Relaxed structures from a DFT study of SiH adsorbed on Si-terminated CoSi2(111)

They can include metastable forms and reference structures, such as a clean host or a free molecule. Learned potentials proposed many of the starting structures, and made any amorphous part.

A slab (Co36HSi73), relaxed in rev-vdW-DF2 with the first 54 atoms held:
110
Lattice="11.3475 0 0 -5.6737 9.8272 0 0 0 27.5" pbc="T T F"
Si 0 2.184 6
Si 3.783 2.184 6
Si 7.565 2.184 6
Si -1.891 5.46 6
Si 1.891 5.46 6
Si 5.674 5.46 6
Si -3.782 8.735 6
Si 0 8.735 6
Si 3.783 8.735 6
Co 1.891 1.092 6.772
Co 5.674 1.092 6.772
Co 9.456 1.092 6.772
Co 0 4.368 6.772
Co 3.783 4.368 6.772
Co 7.565 4.368 6.772
Co -1.891 7.643 6.772
Co 1.891 7.643 6.772
Co 5.674 7.643 6.772
Si 0 0 7.544
Si 3.783 0 7.544
Si 7.565 0 7.544
Si -1.891 3.276 7.544
Si 1.891 3.276 7.544
Si 5.674 3.276 7.544
Si -3.783 6.552 7.544
Si 0 6.552 7.544
Si 3.783 6.552 7.544
Si 1.891 1.092 9.088
Si 5.674 1.092 9.088
Si 9.456 1.092 9.088
Si 0 4.368 9.088
Si 3.783 4.368 9.088
Si 7.565 4.368 9.088
Si -1.891 7.643 9.088
Si 1.891 7.643 9.088
Si 5.674 7.643 9.088
Co 0 0 9.861
Co 3.783 0 9.861
Co 7.565 0 9.861
Co -1.891 3.276 9.861
Co 1.891 3.276 9.861
Co 5.674 3.276 9.861
Co -3.783 6.552 9.861
Co 0 6.552 9.861
Co 3.783 6.552 9.861
Si 0 2.184 10.633
Si 3.783 2.184 10.633
Si 7.565 2.184 10.633
Si -1.891 5.46 10.633
Si 1.891 5.46 10.633
Si 5.674 5.46 10.633
Si -3.782 8.735 10.633
Si 0 8.735 10.633
Si 3.783 8.735 10.633
Si 1.911 3.249 12.199
Si -1.866 3.267 12.178
Si 5.688 3.268 12.178
Si -3.761 6.541 12.185
Si 0.009 6.546 12.198
Si 3.816 6.547 12.199
Si -5.65 9.813 12.187
Si -1.872 9.814 12.186
Si 1.911 9.809 12.178
Co 7.583 2.173 12.883
Co 1.912 5.447 12.919
Co -3.762 8.723 12.937
Co 0.004 2.166 12.957
Co 3.815 2.164 12.955
Co -1.884 5.441 12.958
Co 5.707 5.441 12.955
Co 0.019 8.738 12.958
Co 3.8 8.74 12.957
Si 1.907 1.079 13.713
Si 5.686 1.081 13.746
Si 9.472 1.083 13.747
Si 0.017 4.36 13.718
Si 3.798 4.359 13.716
Si 7.581 4.362 13.746
Si -1.879 7.636 13.715
Si 1.906 7.632 13.718
Si 5.692 7.636 13.713
Si 7.574 2.179 15.058
Si 1.904 5.452 15.219
Si -0.01 2.163 15.268
Si 3.815 2.162 15.267
Si -1.903 5.444 15.269
Si 5.709 5.443 15.267
Si -3.77 8.728 15.258
Si 0.008 8.753 15.269
Si 3.795 8.755 15.268
Co 1.9 1.091 16.016
Co 0.041 4.379 16.025
Co 3.764 4.378 16.025
Co -1.879 7.636 16.019
Co 1.902 7.602 16.025
Co 5.679 7.636 16.016
Co 5.789 1.148 16.143
Co 9.358 1.148 16.146
Co 7.574 4.24 16.143
Si 0 0 16.704
Si 3.795 0.001 16.704
Si 1.898 3.269 16.689
Si -1.751 3.351 16.75
Si -3.777 6.54 16.704
Si 0.005 6.549 16.69
Si 3.791 6.549 16.689
Si 1.896 9.668 16.75
Si 5.551 3.347 16.75
Si 7.578 2.175 17.564
H 7.573 2.178 19.058

A slab (Co36HSi73), relaxed in rev-vdW-DF2 with the first 54 atoms held:
110
Lattice="11.3475 0 0 -5.6737 9.8272 0 0 0 27.5" pbc="T T F"
Si 0 2.184 6
Si 3.783 2.184 6
Si 7.565 2.184 6
Si -1.891 5.46 6
Si 1.891 5.46 6
Si 5.674 5.46 6
Si -3.782 8.735 6
Si 0 8.735 6
Si 3.783 8.735 6
Co 1.891 1.092 6.772
Co 5.674 1.092 6.772
Co 9.456 1.092 6.772
Co 0 4.368 6.772
Co 3.783 4.368 6.772
Co 7.565 4.368 6.772
Co -1.891 7.643 6.772
Co 1.891 7.643 6.772
Co 5.674 7.643 6.772
Si 0 0 7.544
Si 3.783 0 7.544
Si 7.565 0 7.544
Si -1.891 3.276 7.544
Si 1.891 3.276 7.544
Si 5.674 3.276 7.544
Si -3.783 6.552 7.544
Si 0 6.552 7.544
Si 3.783 6.552 7.544
Si 1.891 1.092 9.088
Si 5.674 1.092 9.088
Si 9.456 1.092 9.088
Si 0 4.368 9.088
Si 3.783 4.368 9.088
Si 7.565 4.368 9.088
Si -1.891 7.643 9.088
Si 1.891 7.643 9.088
Si 5.674 7.643 9.088
Co 0 0 9.861
Co 3.783 0 9.861
Co 7.565 0 9.861
Co -1.891 3.276 9.861
Co 1.891 3.276 9.861
Co 5.674 3.276 9.861
Co -3.783 6.552 9.861
Co 0 6.552 9.861
Co 3.783 6.552 9.861
Si 0 2.184 10.633
Si 3.783 2.184 10.633
Si 7.565 2.184 10.633
Si -1.891 5.46 10.633
Si 1.891 5.46 10.633
Si 5.674 5.46 10.633
Si -3.782 8.735 10.633
Si 0 8.735 10.633
Si 3.783 8.735 10.633
Si -1.864 3.26 12.178
Si 1.921 3.262 12.178
Si 5.704 3.258 12.194
Si -3.764 6.536 12.193
Si 0.03 6.533 12.192
Si 3.827 6.537 12.193
Si -5.644 9.81 12.192
Si -1.862 9.816 12.192
Si 1.923 9.812 12.191
Co 0.025 2.162 12.94
Co -1.883 5.449 12.928
Co 1.94 5.452 12.928
Co -3.754 8.721 12.936
Co 0.027 8.72 12.946
Co 3.81 8.72 12.939
Co 3.807 2.173 12.952
Co 7.593 2.169 12.953
Co 5.702 5.438 12.952
Si 0.024 4.358 13.65
Si 1.907 1.082 13.707
Si 5.695 1.08 13.711
Si 9.484 1.082 13.711
Si 3.803 4.352 13.733
Si 7.589 4.351 13.732
Si -1.874 7.63 13.712
Si 1.917 7.632 13.713
Si 5.697 7.631 13.717
Si -1.889 5.456 15.241
Si 1.933 5.455 15.24
Si -3.761 8.732 15.25
Si 0.024 2.236 15.259
Si 3.816 2.172 15.264
Si 7.578 2.17 15.264
Si 5.696 5.428 15.27
Si 0.024 8.737 15.258
Si 3.81 8.732 15.252
Co 0.02 4.468 15.925
Co 1.902 1.1 16.004
Co 5.695 1.084 16.022
Co 9.488 1.102 16.009
Co -1.878 7.639 16.022
Co 1.92 7.64 16.024
Co 5.698 7.621 16.023
Co 3.778 4.347 16.056
Co 7.612 4.345 16.055
Si 5.69 3.279 16.699
Si -3.765 6.548 16.7
Si 3.8 6.549 16.695
Si 0.017 6.585 16.682
Si -5.656 9.81 16.652
Si -1.893 9.823 16.677
Si 1.924 9.823 16.675
Si -1.862 3.248 16.822
Si 1.898 3.247 16.82
Si 0.019 3.915 18.138
H 0.017 4.913 19.267
